Relaxed crystal structures

Li3NiF6 (P1), relaxed in r2SCAN+U:
{"group": "P1", "cell": {"a": 4.895, "b": 4.915, "c": 5.263, "alpha": 64.35, "beta": 62.45, "gamma": 61.32}, "sites": [["Li", "1a", 0, 0, 0], ["Li", "1a", 0.1962, 0.1924, 0.3879], ["Li", "1a", 0.4864, 0.4563, 0.5335], ["Ni", "1a", 0.6811, 0.6835, 0.9241], ["F", "1a", 0.0562, 0.7748, 0.701], ["F", "1a", 0.3055, 0.5954, 0.1718], ["F", "1a", 0.4038, 0.0713, 0.694], ["F", "1a", 0.5957, 0.9052, 0.1688], ["F", "1a", 0.7763, 0.4315, 0.7028], ["F", "1a", 0.8968, 0.2932, 0.2003]]}

Li4Ni3F12 (R-3), relaxed in r2SCAN+U:
{"group": "R-3", "cell": {"a": 4.974, "c": 26.263}, "sites": [["Ni", "3a", 0, 0, 0], ["Ni", "6c", 0, 0, 0.1604], ["Li", "6c", 0, 0, 0.2654], ["Li", "6c", 0, 0, 0.4205], ["F", "18f", 0.2888, -0.0129, 0.0385], ["F", "18f", 0.661, 0.0211, 0.1234]]}

Li4Ni3F12 (R-3), relaxed in r2SCAN:
{"group": "R-3", "cell": {"a": 4.965, "c": 26.222}, "sites": [["Ni", "3a", 0, 0, 0], ["Ni", "6c", 0, 0, 0.1607], ["Li", "6c", 0, 0, 0.2665], ["Li", "6c", 0, 0, 0.4193], ["F", "18f", 0.29, -0.0137, 0.0388], ["F", "18f", 0.6625, 0.0211, 0.1237]]}

LiNiF4 (P1), relaxed in r2SCAN+U:
{"group": "P1", "cell": {"a": 4.8, "b": 4.863, "c": 9.143, "alpha": 90.1, "beta": 105.07, "gamma": 119.54}, "sites": [["Li", "1a", 0, 0, 0], ["Li", "1a", 0.174, 0.6024, 0.7412], ["Li", "1a", 0.3657, 0.6976, 0.0444], ["Ni", "1a", 0.5207, 0.2647, 0.7666], ["Ni", "1a", 0.6733, 0.8433, 0.5065], ["Ni", "1a", 0.8431, 0.4278, 0.2614], ["F", "1a", 0.0646, 0.3752, 0.1451], ["F", "1a", 0.1053, 0.9113, 0.6377], ["F", "1a", 0.2292, 0.7618, 0.3782], ["F", "1a", 0.2935, 0.3204, 0.8791], ["F", "1a", 0.4425, 0.5476, 0.6382], ["F", "1a", 0.4565, 0.096, 0.1456], ["F", "1a", 0.5772, 0.962, 0.8855], ["F", "1a", 0.625, 0.4798, 0.3803], ["F", "1a", 0.7385, 0.2128, 0.6452], ["F", "1a", 0.7761, 0.696, 0.1443], ["F", "1a", 0.91, 0.161, 0.3808], ["F", "1a", 0.9438, 0.6192, 0.8864]]}

Ni2F5 (P-1), relaxed in r2SCAN+U:
{"group": "P-1", "cell": {"a": 5.115, "b": 5.038, "c": 6.908, "alpha": 108.94, "beta": 110.32, "gamma": 90.28}, "sites": [["Ni", "1a", 0, 0, 0], ["Ni", "1b", 0, 0, 0.5], ["Ni", "1e", 0.5, 0.5, 0], ["Ni", "1h", 0.5, 0.5, 0.5], ["F", "2i", 0.9161, 0.0906, 0.2587], ["F", "2i", 0.3275, 0.2651, 0.1514], ["F", "2i", 0.7082, 0.6539, 0.3349], ["F", "2i", 0.7941, 0.2761, 0.9551], ["F", "2i", 0.7344, 0.2154, 0.5577]]}

Li3NiF6 (C2/m), relaxed in r2SCAN+U:
{"group": "C2/m", "cell": {"a": 4.985, "b": 8.512, "c": 8.973, "beta": 101.55}, "sites": [["Ni", "2a", 0, 0, 0], ["Ni", "2d", 0, 0.5, 0.5], ["Li", "4h", 0, 0.1614, 0.5], ["Li", "8j", 0.0834, 0.3291, 0.2288], ["F", "4i", 0.3366, 0, 0.1153], ["F", "8j", 0.8923, 0.1489, 0.115], ["F", "4i", 0.7781, 0, 0.374], ["F", "8j", 0.3104, 0.1773, 0.3717]]}

Li4Ni3F12 (P-1), relaxed in r2SCAN+U:
{"group": "P-1", "cell": {"a": 4.852, "b": 4.874, "c": 9.248, "alpha": 76.02, "beta": 75.6, "gamma": 61.85}, "sites": [["Li", "2i", 0.1307, 0.1542, 0.5399], ["Li", "2i", 0.259, 0.2457, 0.2303], ["Ni", "1a", 0, 0, 0], ["Ni", "2i", 0.4062, 0.4218, 0.7481], ["F", "2i", 0.0669, 0.3675, 0.8673], ["F", "2i", 0.0978, 0.7759, 0.6265], ["F", "2i", 0.2586, 0.5142, 0.3646], ["F", "2i", 0.298, 0.9414, 0.1249], ["F", "2i", 0.3615, 0.6948, 0.8689], ["F", "2i", 0.4611, 0.1354, 0.6349]]}
